Relaxed point defects in Cd2GeO4 (Pnma)

Each is one defect in a periodic cell, named by the atoms that it adds and removes. Nearby atoms may have rearranged, and its site needn't be the most stable one. Unless it was free, the lattice is the bulk crystal's, which may come from another functional.

One O vacancy (Cd32Ge16O63, charge +2), relaxed in r2SCAN:
111
Lattice="0 -6.5961 -10.4409 0 6.5961 -10.4409 11.1793 -6.5961 0" pbc="T T T"
Cd 5.65 -3.286 -18.268
Cd 8.687 -5.009 -18.213
Cd 2.518 -1.89 -18.187
O 0.584 -1.654 -17.203
O 9.365 -6.846 -17.114
O 6.668 -4.961 -17.051
O 9.205 -3.084 -17.078
O 3.83 -3.11 -16.76
O 6.155 -1.614 -16.773
O 3.698 -0.306 -16.842
O 1.113 1.604 -16.829
Ge 4.529 -1.649 -15.994
Cd 3.144 -4.98 -15.687
Cd 0.049 -0.038 -15.658
Cd 8.03 -1.643 -15.567
Cd 10.987 -3.372 -15.512
Ge 6.696 -4.966 -15.294
O 10.106 -8.258 -14.497
O 7.439 -6.369 -14.485
O 5.061 -4.952 -14.531
O 7.469 -3.56 -14.5
O 1.87 -3.571 -14.181
O 4.55 -1.626 -14.246
O 1.9 0.267 -14.216
O 1.754 3.076 -14.207
O 10.628 -5.056 -14.095
Ge 1.108 -4.965 -13.374
Ge 1.108 1.63 -13.378
Cd 5.631 -3.282 -13.057
Cd 2.484 -1.632 -13.129
Cd 5.612 0.036 -13.072
Cd 5.567 -6.604 -13.038
Cd 8.697 -4.947 -12.958
Ge 10.062 -8.228 -12.743
Ge 10.07 -1.607 -12.671
O 0.534 -1.592 -12.006
O 9.345 -9.645 -11.923
O 9.281 -6.859 -11.907
O 9.352 -3.037 -11.891
O 9.251 -0.218 -11.901
O 6.646 1.688 -11.855
O 0.51 5.08 -11.887
O 6.65 -4.957 -11.834
O 1.102 -4.985 -11.6
O 3.758 -2.989 -11.638
O 6.166 -1.616 -11.579
O 3.76 -0.205 -11.606
O 1.083 1.657 -11.623
O 3.678 3.555 -11.6
O 6.055 -8.231 -11.514
O 3.65 -6.826 -11.536
Ge 4.418 -8.244 -10.768
Ge 4.536 -1.601 -10.823
Cd 3.218 -4.859 -10.591
Cd 0.057 -3.256 -10.568
Cd 11.101 -6.567 -10.474
Cd 3.136 1.643 -10.492
Cd 10.956 -13.022 -10.435
Cd 8.005 -8.257 -10.436
Cd 8.038 -1.677 -10.366
Cd 0.043 3.345 -10.449
Ge 6.704 -4.966 -10.079
Ge 6.687 1.656 -10.1
O 7.451 -10.14 -9.283
O 10.045 -8.306 -9.322
O 7.453 -6.368 -9.26
O 5.055 -4.958 -9.334
O 7.456 -3.557 -9.279
O 7.481 0.261 -9.305
O 5.06 1.65 -9.324
O 10.163 -1.567 -9.249
O 2.056 -3.612 -9.079
O 4.603 -1.631 -9.066
O 4.411 -8.243 -9.005
O 10.612 -4.916 -8.96
O 1.758 0.184 -8.989
O 1.858 2.986 -8.977
O 10.735 -11.393 -8.863
Ge 1.05 1.605 -8.179
Cd 2.606 -1.563 -7.97
Ge 0.888 -4.127 -7.875
Cd 5.565 -6.595 -7.837
Cd 8.735 -4.973 -7.774
Cd 5.613 -3.301 -7.828
Cd 5.627 0.006 -7.812
Ge 10.018 -8.407 -7.58
Ge 10.11 -1.648 -7.49
O 0.543 -2.406 -7.163
O 9.624 -6.917 -6.719
O 6.712 -4.959 -6.653
O 9.37 -3.061 -6.696
O 3.713 -3.047 -6.407
O 3.721 -0.257 -6.381
O 1.067 1.598 -6.418
O 6.114 -1.659 -6.309
Ge 4.472 -1.663 -5.563
Cd 3.138 -4.954 -5.288
Cd 11.154 -6.572 -5.156
Cd 8.052 -1.635 -5.174
Cd 0.003 3.279 -5.21
Ge 6.702 -4.92 -4.896
O 5.058 -4.936 -4.161
O 7.477 -6.32 -4.1
O 7.428 -3.516 -4.069
O 10.099 -8.214 -4.001
O 4.468 -1.647 -3.806
O 1.818 0.219 -3.775
O 10.642 -4.938 -3.66
Cd 2.414 -1.667 -2.652
Cd 8.681 -4.904 -2.57
Cd 5.552 -3.285 -2.616

One Ge vacancy (Cd32Ge15O64, charge -4), loosely relaxed in r2SCAN:
111
Lattice="0 -6.5961 -10.4409 0 6.5961 -10.4409 11.1793 -6.5961 0" pbc="T T T"
Cd 8.967 -4.949 -18.366
Cd 2.511 -1.657 -18.316
Cd 5.694 -3.295 -18.246
O 0.537 -1.694 -17.223
O 9.29 -6.871 -17.139
O 6.779 -4.947 -17.078
O 3.77 -3.065 -16.8
O 3.758 -0.263 -16.817
O 1.079 1.651 -16.765
O 6.165 -1.652 -16.714
Ge 4.514 -1.65 -15.996
Cd 0.051 0.065 -15.751
Cd 11.169 -9.874 -15.659
Cd 3.159 -4.946 -15.699
Cd 8.071 -1.611 -15.552
Ge 6.753 -4.946 -15.323
O 5.117 -4.946 -14.594
O 10.129 -8.201 -14.466
O 7.494 -6.348 -14.492
O 7.496 -3.544 -14.492
O 1.818 -3.559 -14.272
O 4.505 -1.637 -14.25
O 10.637 -4.951 -14.094
O 1.854 0.215 -14.1
O 1.854 3.077 -14.098
Ge 1.079 -4.951 -13.42
Ge 1.094 1.645 -13.367
Cd 2.422 -1.711 -13.099
Cd 5.69 -6.629 -13.032
Cd 8.77 -4.95 -12.956
Cd 5.694 -3.258 -13.037
Cd 5.431 -0.053 -12.868
Ge 10.021 -8.277 -12.695
Ge 10.022 -1.625 -12.693
O 9.047 -9.578 -12.024
O 9.041 -0.325 -12.028
O 9.351 -6.837 -11.863
O 3.806 -6.673 -11.882
O 3.813 -3.218 -11.891
O 9.352 -3.064 -11.861
O 0.464 -1.779 -11.943
O 0.465 5.073 -11.942
O 6.767 -4.943 -11.827
O 6.551 1.649 -11.82
O 1.101 -4.95 -11.688
O 1.055 1.646 -11.597
O 3.535 -0.394 -11.462
O 3.536 3.693 -11.462
O 5.917 -8.181 -11.411
O 5.91 -1.709 -11.404
Ge 4.114 -7.981 -10.636
Cd 3.12 -4.94 -10.559
Ge 4.117 -1.912 -10.639
Cd 3.127 1.648 -10.47
Cd 7.931 -8.257 -10.431
Cd 7.933 -1.635 -10.429
Cd 0.037 -0.052 -10.443
Cd 0.035 3.341 -10.443
Cd 0.348 -6.613 -10.209
Cd 0.34 -3.287 -10.211
Ge 6.73 -4.944 -10.077
Ge 6.68 1.65 -10.065
O 2.518 -7.158 -9.777
O 2.515 -2.748 -9.777
O 5.073 -4.944 -9.371
O 10.609 -11.548 -9.281
O 7.472 -10.153 -9.288
O 10.07 -8.234 -9.255
O 10.074 -1.665 -9.256
O 7.466 0.257 -9.288
O 5.046 1.651 -9.303
O 7.484 -6.334 -9.245
O 7.481 -3.553 -9.243
O 4.714 -8.276 -8.961
O 4.701 -1.618 -8.958
O 1.831 0.254 -8.955
O 1.832 3.033 -8.955
O 10.609 -4.952 -8.921
Ge 1.061 1.643 -8.163
Cd 2.507 -1.653 -7.877
Cd 5.598 -6.592 -7.823
Cd 5.599 -3.297 -7.821
Cd 5.684 0.002 -7.806
Cd 8.699 -4.947 -7.725
Ge 10.061 -8.239 -7.503
Ge 10.063 -1.658 -7.503
O 0.535 -1.605 -6.784
O 9.288 -9.622 -6.697
O 9.316 -6.837 -6.654
O 9.318 -3.059 -6.654
O 6.585 -4.946 -6.549
O 3.757 -3.03 -6.373
O 3.769 -0.228 -6.359
O 1.055 1.647 -6.404
O 6.163 -1.641 -6.271
Ge 4.512 -1.64 -5.553
Cd 3.018 -4.946 -5.346
Cd 0.048 -3.364 -5.307
Cd 11.169 -6.623 -5.218
Cd 8.07 -1.683 -5.112
Ge 6.531 -4.945 -4.775
O 10.128 -8.295 -4.023
O 7.31 -6.355 -4.014
O 4.903 -4.943 -4.009
O 7.313 -3.536 -4.015
O 4.504 -1.656 -3.807
O 1.818 0.252 -3.832
O 10.602 -4.952 -3.707
Cd 2.423 -1.593 -2.66
Cd 8.652 -4.95 -2.524
Cd 5.436 -3.239 -2.425

One Ge vacancy (Cd32Ge15O64, charge -3, atomic moments summing to 0.9 μB), loosely relaxed in r2SCAN:
111
Lattice="0 -6.5961 -10.4409 0 6.5961 -10.4409 11.1793 -6.5961 0" pbc="T T T"
Cd 8.914 -4.948 -18.342
Cd 2.514 -1.669 -18.327
Cd 5.682 -3.295 -18.247
O 0.54 -1.672 -17.215
O 9.302 -6.86 -17.137
O 6.773 -4.947 -17.081
O 3.757 -3.059 -16.797
O 3.74 -0.251 -16.817
O 1.054 1.648 -16.775
O 6.15 -1.644 -16.719
Ge 4.501 -1.644 -15.998
Cd 3.15 -4.947 -15.691
Cd 0 0.016 -15.717
Cd 8.055 -1.607 -15.56
Ge 6.747 -4.946 -15.324
O 5.11 -4.946 -14.6
O 10.109 -8.229 -14.454
O 7.493 -6.349 -14.499
O 7.493 -3.543 -14.499
O 1.803 -3.561 -14.255
O 4.495 -1.628 -14.252
O 1.844 0.233 -14.175
O 1.844 3.059 -14.175
O 10.635 -4.951 -14.137
Ge 1.058 -4.95 -13.404
Ge 1.089 1.645 -13.389
Cd 2.429 -1.704 -13.115
Cd 5.682 -6.627 -13.038
Cd 8.76 -4.949 -12.961
Cd 5.684 -3.261 -13.04
Cd 5.44 -0.058 -12.865
Ge 10.026 -8.29 -12.682
Ge 10.026 -1.609 -12.683
O 9.108 -9.611 -11.965
O 0.482 -1.754 -11.953
O 9.108 -0.288 -11.967
O 0.482 5.049 -11.952
O 9.348 -6.843 -11.873
O 3.803 -6.669 -11.889
O 3.804 -3.224 -11.89
O 9.347 -3.055 -11.873
O 6.767 -4.944 -11.832
O 6.555 1.649 -11.82
O 1.048 -4.949 -11.662
O 1.057 1.646 -11.629
O 3.528 -0.4 -11.473
O 3.531 3.697 -11.474
O 5.913 -8.18 -11.409
O 5.91 -1.71 -11.406
Ge 4.118 -7.978 -10.646
Cd 3.128 -4.947 -10.566
Ge 4.116 -1.917 -10.645
Cd 3.13 1.648 -10.475
Cd 7.928 -8.252 -10.431
Cd 7.927 -1.639 -10.432
Cd 0.03 -0.044 -10.446
Cd 0.026 3.335 -10.447
Cd 0.366 -6.638 -10.218
Cd 0.36 -3.262 -10.22
Ge 6.731 -4.944 -10.082
Ge 6.68 1.65 -10.066
O 2.519 -7.145 -9.769
O 2.517 -2.757 -9.769
O 5.078 -4.943 -9.367
O 7.491 -10.16 -9.288
O 10.089 -8.263 -9.259
O 10.091 -1.634 -9.259
O 7.487 0.266 -9.287
O 5.049 1.651 -9.304
O 7.487 -6.335 -9.25
O 7.488 -3.553 -9.248
O 10.789 -11.547 -9.057
O 4.703 -8.28 -8.966
O 4.697 -1.615 -8.964
O 1.826 0.258 -8.968
O 1.826 3.034 -8.969
O 10.608 -4.95 -8.931
Ge 1.06 1.646 -8.169
Cd 2.511 -1.638 -7.885
Cd 5.6 -6.592 -7.832
Cd 5.604 -3.297 -7.829
Cd 5.674 0.001 -7.807
Cd 8.696 -4.946 -7.73
Ge 10.067 -8.241 -7.505
Ge 10.069 -1.654 -7.506
O 0.539 -1.629 -6.774
O 9.301 -9.631 -6.695
O 9.32 -6.843 -6.662
O 9.32 -3.051 -6.662
O 6.59 -4.946 -6.546
O 3.74 -3.044 -6.374
O 3.755 -0.236 -6.356
O 1.054 1.647 -6.41
O 6.149 -1.65 -6.277
Ge 4.501 -1.649 -5.556
Cd 11.177 -9.916 -5.277
Cd 3.072 -4.947 -5.334
Cd 11.165 -6.611 -5.222
Cd 11.166 -3.289 -5.223
Cd 8.055 -1.688 -5.119
Ge 6.546 -4.947 -4.773
O 10.108 -8.267 -4.013
O 7.319 -6.357 -4.005
O 4.919 -4.946 -4.002
O 7.32 -3.536 -4.005
O 4.495 -1.668 -3.81
O 1.801 0.255 -3.813
O 10.59 -4.95 -3.708
Cd 2.429 -1.6 -2.674
Cd 8.649 -4.949 -2.528
Cd 5.446 -3.238 -2.425

One interstitial O atom (Cd32Ge16O65, charge -1, atomic moments summing to 0.9 μB), loosely relaxed in r2SCAN:
113
Lattice="0 -6.5961 -10.4409 0 6.5961 -10.4409 11.1793 -6.5961 0" pbc="T T T"
Cd 2.471 -1.652 -18.35
Cd 8.72 -4.968 -18.2
Cd 5.629 -3.267 -18.225
O 0.484 -1.65 -17.338
O 9.305 -6.838 -17.094
O 6.679 -4.98 -17.065
O 3.781 -3.152 -16.895
O 3.774 -0.153 -16.892
O 1.072 1.659 -16.869
O 5.997 -1.647 -16.709
Ge 4.241 -1.653 -15.968
Cd 3.147 -4.988 -15.718
Cd 11.084 -3.322 -15.678
Cd 0.258 -3.204 -15.669
Cd 0.257 -0.097 -15.667
Cd 7.931 -1.649 -15.623
O 2.334 -1.652 -15.482
Ge 6.707 -4.977 -15.31
O 5.07 -4.979 -14.556
O 10.199 -8.246 -14.481
O 7.45 -6.38 -14.485
O 7.482 -3.586 -14.51
O 10.659 -5.015 -14.183
O 4.675 -1.651 -14.233
O 2.005 -3.719 -14.121
O 2.003 0.421 -14.12
Ge 1.089 -5.044 -13.39
Ge 1.088 1.747 -13.389
Cd 2.518 -1.648 -13.158
Cd 5.606 -3.311 -13.053
Cd 5.608 0.011 -13.053
Cd 5.601 -6.606 -13.046
Cd 8.741 -4.966 -13.01
Ge 10.132 -8.246 -12.725
Ge 10.048 -1.65 -12.717
O 0.591 -1.648 -11.97
O 9.363 -9.637 -11.908
O 9.363 -6.853 -11.91
O 9.3 -3.059 -11.912
O 9.3 -0.24 -11.913
O 0.498 4.947 -11.939
O 6.677 -4.959 -11.842
O 6.68 1.66 -11.842
O 3.739 -6.844 -11.608
O 1.046 -5.007 -11.631
O 3.738 -3.061 -11.581
O 3.74 -0.237 -11.58
O 1.045 1.712 -11.631
O 3.738 3.548 -11.608
O 6.133 -8.245 -11.534
O 6.116 -1.65 -11.53
Ge 4.49 -8.244 -10.787
Ge 4.476 -1.649 -10.783
Cd 3.128 -4.954 -10.503
Cd 0.03 -3.297 -10.456
Cd 0.028 0.003 -10.458
Cd 3.129 1.656 -10.504
Cd 8.069 -8.245 -10.399
Cd 11.131 -3.282 -10.417
Cd 8.01 -1.65 -10.4
Cd 11.13 -0.016 -10.419
Ge 6.685 -4.965 -10.083
Ge 6.686 1.667 -10.083
O 7.449 -10.126 -9.279
O 10.111 -8.243 -9.258
O 7.449 -6.364 -9.278
O 5.049 -4.973 -9.332
O 7.434 -3.556 -9.282
O 9.996 -1.649 -9.264
O 7.434 0.257 -9.283
O 5.05 1.673 -9.333
O 4.508 -8.244 -9.039
O 1.84 -6.349 -9.009
O 1.855 -3.546 -8.988
O 4.5 -1.649 -9.023
O 1.852 0.243 -8.989
O 1.843 3.046 -9.009
O 10.635 -11.53 -8.931
O 10.636 -4.961 -8.93
Ge 1.099 -4.953 -8.185
Ge 1.099 1.651 -8.184
Cd 2.438 -1.651 -7.869
Cd 5.625 -6.624 -7.781
Cd 8.72 -4.927 -7.758
Cd 5.581 -3.304 -7.836
Cd 5.58 0.006 -7.836
Ge 10.044 -8.244 -7.5
Ge 9.989 -1.649 -7.499
O 9.269 -9.638 -6.696
O 9.273 -6.851 -6.694
O 9.303 -3.055 -6.654
O 0.496 -1.651 -6.738
O 6.679 -4.914 -6.622
O 3.736 -3.042 -6.381
O 3.735 -0.258 -6.382
O 1.073 1.634 -6.427
O 6.137 -1.649 -6.32
Ge 4.503 -1.65 -5.566
Cd 3.145 -4.908 -5.276
Cd 11.087 -6.58 -5.234
Cd 8.094 -1.65 -5.146
Ge 6.706 -4.919 -4.867
O 7.482 -6.31 -4.068
O 5.069 -4.917 -4.115
O 10.028 -8.248 -4.033
O 7.451 -3.516 -4.042
O 1.751 -3.426 -3.79
O 4.518 -1.65 -3.811
O 1.754 0.128 -3.789
O 10.66 -4.881 -3.743
Cd 8.743 -4.928 -2.569
Cd 5.601 -3.29 -2.604
Cd 2.451 -1.649 -2.646

One interstitial Cd atom (Cd33Ge16O64, charge +2), relaxed in r2SCAN:
113
Lattice="0 -6.5961 -10.4409 0 6.5961 -10.4409 11.1793 -6.5961 0" pbc="T T T"
Cd 11.158 -6.584 -20.875
Cd 2.467 -1.621 -18.369
Cd 5.616 -3.261 -18.257
Cd 8.718 -4.966 -18.22
O 0.552 -1.627 -17.188
O 9.317 -6.85 -17.104
O 6.666 -4.938 -17.045
O 1.062 1.657 -16.864
O 3.729 -2.949 -16.85
O 6.113 -1.582 -16.77
O 3.738 -0.16 -16.841
Ge 4.475 -1.551 -16.023
Cd 3.251 -4.73 -15.694
Cd 11.085 -3.356 -15.657
Cd 0.108 -3.221 -15.661
Cd 0.008 0.009 -15.657
Cd 7.94 -1.856 -15.628
Ge 6.717 -5.029 -15.291
O 7.453 -6.419 -14.471
O 5.077 -4.996 -14.546
O 7.462 -3.63 -14.463
O 10.13 -8.234 -14.449
O 4.529 -1.637 -14.268
O 1.912 -3.547 -14.207
O 1.877 0.278 -14.21
O 1.826 3.09 -14.227
O 10.639 -4.949 -14.129
Ge 1.13 -4.906 -13.356
Ge 1.109 1.669 -13.397
Cd 5.574 -3.315 -13.058
Cd 2.476 -1.607 -13.094
Cd 5.592 -6.635 -13.029
Cd 5.569 0.008 -13.049
Cd 8.725 -4.952 -12.944
Ge 10.101 -8.2 -12.694
Ge 10.08 -1.636 -12.712
O 0.563 -1.641 -11.951
O 9.37 -6.798 -11.87
O 6.646 -4.947 -11.869
O 9.312 -3.02 -11.905
O 9.337 -0.201 -11.948
O 0.523 4.958 -11.941
O 9.323 -9.562 -11.836
O 6.615 1.64 -11.823
O 3.761 -6.866 -11.569
O 1.084 -4.927 -11.613
O 3.747 -3.04 -11.6
O 6.146 -1.633 -11.589
O 3.744 -0.236 -11.582
O 1.103 1.678 -11.64
O 3.77 3.524 -11.552
O 6.153 -8.273 -11.531
Ge 4.529 -8.256 -10.755
Ge 4.522 -1.643 -10.809
Cd 3.138 -4.968 -10.508
Cd 3.14 1.64 -10.474
Cd 8.054 -8.202 -10.362
Cd 0.012 -3.282 -10.436
Cd 8.053 -1.619 -10.404
Cd 0.034 0.017 -10.44
Cd 0.008 3.312 -10.437
Ge 6.662 -4.916 -10.118
Ge 6.67 1.662 -10.061
O 7.445 -10.132 -9.272
O 10.11 -8.236 -9.258
O 7.432 -6.305 -9.302
O 5.04 -4.899 -9.341
O 7.424 -3.504 -9.323
O 7.45 0.255 -9.291
O 5.045 1.652 -9.282
O 10.089 -1.651 -9.236
O 4.546 -8.226 -9.004
O 1.822 -6.368 -9.002
O 1.871 -3.603 -9.031
O 4.578 -1.62 -9.047
O 1.884 3.045 -8.973
O 10.63 -11.522 -8.923
O 10.674 -4.93 -8.929
O 1.857 0.227 -8.932
Ge 1.091 -4.967 -8.178
Ge 1.12 1.661 -8.163
Cd 2.531 -1.75 -8.078
Cd 8.712 -4.849 -7.899
Cd 5.597 -6.538 -7.844
Cd 5.619 -3.265 -7.827
Cd 5.623 0.012 -7.824
Ge 10.068 -8.257 -7.515
Ge 10.082 -1.645 -7.479
O 0.559 -1.818 -6.85
O 9.28 -6.819 -6.831
O 9.282 -9.617 -6.668
O 6.71 -4.884 -6.643
O 9.362 -3.064 -6.648
O 3.737 -3.037 -6.405
O 1.099 1.631 -6.387
O 6.086 -1.565 -6.297
O 3.556 -0.268 -6.241
Ge 4.463 -1.657 -5.538
Cd 1.382 -0.436 -5.511
Cd 3.12 -4.907 -5.279
Cd 8.071 -1.67 -5.153
Cd 9.778 -6.131 -4.903
Ge 6.722 -4.921 -4.891
O 7.617 -6.319 -4.189
O 5.101 -5.005 -4.131
O 10.108 -8.2 -4.048
O 7.464 -3.548 -4.026
O 4.482 -1.694 -3.786
O 10.637 -4.754 -3.58
O 1.922 0.253 -3.596
Cd 5.577 -3.309 -2.605
Cd 2.482 -1.724 -2.534
Cd 8.663 -4.816 -2.342

One interstitial Ge atom (Cd32Ge17O64, charge +4), loosely relaxed in r2SCAN:
113
Lattice="0 -6.5961 -10.4409 0 6.5961 -10.4409 11.1793 -6.5961 0" pbc="T T T"
Cd 2.461 -1.587 -18.386
Cd 5.617 -3.249 -18.278
Cd 8.768 -4.893 -18.208
O 0.55 -1.624 -17.182
O 9.301 -6.836 -17.121
O 6.706 -4.923 -17.044
O 3.728 -2.861 -16.908
O 3.778 -0.099 -16.865
O 1.041 1.713 -16.883
O 6.141 -1.574 -16.795
Ge 4.506 -1.485 -16.048
Cd 11.144 -6.548 -15.663
Cd 0.048 -3.173 -15.658
Cd 3.435 -4.484 -15.603
Cd 11.166 -3.308 -15.551
Cd 7.934 -1.92 -15.646
Ge 6.773 -5.08 -15.292
O 7.497 -6.464 -14.462
O 5.135 -5.076 -14.525
O 7.49 -3.675 -14.461
O 10.103 -8.212 -14.444
O 1.893 -3.684 -14.262
O 4.519 -1.692 -14.301
O 1.862 0.211 -14.218
O 1.865 3.019 -14.206
O 10.661 -4.959 -14.082
Ge 0.996 -4.983 -13.455
Ge 1.136 1.602 -13.37
Cd 5.651 -3.312 -13.053
Cd 2.487 -1.655 -13.099
Cd 5.548 0.004 -13.063
Cd 5.662 -6.668 -12.995
Cd 8.751 -4.978 -12.915
Ge 10.095 -8.222 -12.692
Ge 10.035 -1.676 -12.697
O 0.571 -1.721 -11.978
O 9.345 -0.195 -11.977
O 0.502 4.914 -11.972
O 6.674 -4.949 -11.863
O 9.316 -9.571 -11.804
O 9.399 -6.825 -11.83
O 9.288 -3.044 -11.849
O 6.589 1.653 -11.818
O 1.108 -5.075 -11.734
O 3.731 -6.896 -11.627
O 3.766 -3.056 -11.62
O 6.158 -1.623 -11.593
O 3.735 -0.26 -11.589
O 1.15 1.644 -11.61
O 6.161 -8.278 -11.501
O 3.776 3.509 -11.536
Ge 4.521 -8.252 -10.76
Ge 4.535 -1.656 -10.82
Cd 3.147 -4.994 -10.555
Cd 11.173 -9.947 -10.478
Cd 0.094 -0.026 -10.474
Cd 3.213 1.622 -10.477
Cd 11.177 -3.319 -10.446
Cd 8.054 -1.613 -10.397
Cd 11.147 -0.032 -10.448
Cd 8.094 -8.17 -10.327
Ge 6.673 -4.891 -10.112
Ge 6.715 1.707 -10.065
O 5.036 -4.896 -9.365
O 7.48 -10.089 -9.254
O 7.466 -6.273 -9.297
O 7.395 -3.471 -9.293
O 7.545 0.308 -9.325
O 5.1 1.638 -9.259
O 10.307 -8.221 -9.16
O 10.103 -1.681 -9.242
O 1.834 -3.62 -9.077
O 10.627 -11.557 -8.961
O 4.533 -8.206 -9.012
O 1.826 -6.366 -9.031
O 4.593 -1.607 -9.05
O 10.689 -4.975 -8.918
O 1.919 0.183 -8.894
O 1.915 3.029 -8.943
Ge 1.077 -4.986 -8.196
Cd 2.529 -1.822 -8.169
Ge 1.144 1.628 -8.228
Cd 5.626 -6.531 -7.878
Cd 8.701 -4.806 -7.89
Cd 5.809 -0.025 -7.896
Cd 5.569 -3.269 -7.82
Ge 10.081 -1.626 -7.49
Ge 10.151 -8.12 -7.438
O 9.288 -6.737 -6.793
O 9.503 -9.557 -6.638
O 6.674 -4.846 -6.643
O 9.364 -3.044 -6.648
O 0.682 -1.423 -6.541
O 3.633 -2.971 -6.433
O 1.121 1.489 -6.389
O 5.954 -1.465 -6.255
O 3.299 -0.229 -6.031
Ge 1.549 -0.116 -5.703
Ge 4.369 -1.67 -5.489
Cd 3.093 -4.916 -5.284
Cd 8.051 -1.696 -5.165
Ge 6.671 -4.921 -4.892
Cd 9.675 -6.209 -4.777
O 7.511 -6.344 -4.177
O 5.051 -4.98 -4.127
O 9.983 -8.278 -4.024
O 7.424 -3.546 -4.034
O 1.423 0.041 -3.931
O 4.405 -1.678 -3.753
O 10.532 -4.669 -3.631
Cd 5.562 -3.305 -2.595
Cd 2.452 -1.794 -2.513
Cd 8.606 -4.804 -2.327

One interstitial Ge atom (Cd32Ge17O64, charge +2), relaxed in r2SCAN:
113
Lattice="0 -6.5961 -10.4409 0 6.5961 -10.4409 11.1793 -6.5961 0" pbc="T T T"
Cd 2.537 -1.796 -18.58
Cd 8.733 -4.908 -18.322
Cd 5.604 -3.295 -18.244
O 0.65 -1.627 -17.372
O 9.224 -6.882 -17.263
O 6.718 -4.9 -17.091
O 3.739 -3.135 -16.864
O 1.219 1.434 -16.808
O 5.92 -1.471 -16.705
O 3.13 -0.454 -16.507
Ge 4.317 -1.73 -15.95
Ge 1.328 -0.324 -15.9
Cd 3.135 -4.986 -15.708
Cd 0.068 -3.248 -15.67
Cd 8.035 -1.694 -15.621
Cd 9.897 -6.332 -15.288
Ge 6.756 -4.95 -15.339
O 7.682 -6.319 -14.63
O 5.134 -5.073 -14.578
O 7.438 -3.537 -14.492
O 9.948 -8.401 -14.425
O 1.886 -3.518 -14.221
O 4.449 -1.735 -14.209
O 2.097 0.429 -14.135
O 10.66 -4.782 -14.029
Ge 1.12 -4.918 -13.4
Ge 1.156 1.744 -13.367
Cd 5.663 -6.648 -13.065
Cd 5.553 -3.359 -13.057
Cd 2.463 -1.663 -13.012
Cd 5.628 -0.084 -13.032
Cd 8.695 -4.858 -12.821
Ge 10.04 -8.333 -12.668
Ge 10.104 -1.63 -12.712
O 0.52 -1.679 -11.97
O 0.566 4.928 -11.965
O 9.325 -6.865 -11.939
O 9.327 -2.997 -11.859
O 9.378 -0.225 -11.888
O 6.665 1.625 -11.868
O 9.335 -9.709 -11.793
O 6.652 -4.971 -11.845
O 6.184 -8.277 -11.582
O 3.8 -6.859 -11.612
O 1.122 -4.933 -11.641
O 3.754 -3.091 -11.563
O 3.768 -0.297 -11.583
O 1.098 1.644 -11.628
O 3.769 3.529 -11.612
O 6.153 -1.718 -11.54
Ge 4.552 -8.271 -10.823
Ge 4.528 -1.69 -10.766
Cd 0.047 -6.598 -10.467
Cd 11.162 -6.617 -10.463
Cd 3.186 -4.985 -10.505
Cd 3.154 1.596 -10.521
Cd 8.076 -8.26 -10.37
Cd 0.061 -3.322 -10.391
Cd 8.067 -1.612 -10.384
Cd 0.005 3.287 -10.446
Ge 6.725 -4.932 -10.088
Ge 6.676 1.672 -10.116
O 7.419 -10.118 -9.281
O 7.533 -6.332 -9.323
O 5.1 -4.991 -9.304
O 7.471 -3.534 -9.276
O 10.125 -1.65 -9.288
O 7.452 0.28 -9.316
O 5.049 1.674 -9.347
O 10.128 -8.286 -9.231
O 4.603 -8.235 -9.055
O 1.88 2.944 -9.059
O 1.951 -6.399 -9.02
O 4.552 -1.656 -9.014
O 1.832 0.182 -9.013
O 10.73 -11.602 -8.868
O 10.648 -4.975 -8.95
O 1.92 -3.595 -8.918
Ge 1.2 -5.031 -8.169
Ge 1.104 1.587 -8.194
Cd 5.771 -6.636 -7.897
Cd 2.474 -1.642 -7.911
Cd 5.626 0.029 -7.862
Cd 8.769 -4.946 -7.774
Cd 5.618 -3.297 -7.84
Ge 10.093 -8.266 -7.476
Ge 10.124 -1.638 -7.541
O 9.366 -9.69 -6.655
O 9.285 -6.887 -6.682
O 9.437 -3.049 -6.686
O 0.552 -1.651 -6.72
O 6.701 -4.956 -6.624
O 3.766 -2.981 -6.419
O 6.145 -1.612 -6.353
O 3.764 -0.201 -6.415
O 1.067 1.646 -6.438
Ge 4.516 -1.579 -5.593
Cd 11.15 -6.569 -5.214
Cd 3.269 -4.651 -5.154
Cd 0.051 -3.262 -5.223
Cd 7.976 -1.929 -5.244
Ge 6.738 -5.076 -4.87
O 5.102 -5.075 -4.125
O 10.111 -8.237 -4.026
O 7.482 -6.455 -4.041
O 7.451 -3.67 -4.034
O 1.856 -3.444 -3.776
O 4.564 -1.681 -3.84
O 1.873 0.277 -3.775
O 10.665 -4.909 -3.711
Cd 2.495 -1.572 -2.651
Cd 5.596 -3.36 -2.625
Cd 8.752 -4.969 -2.524
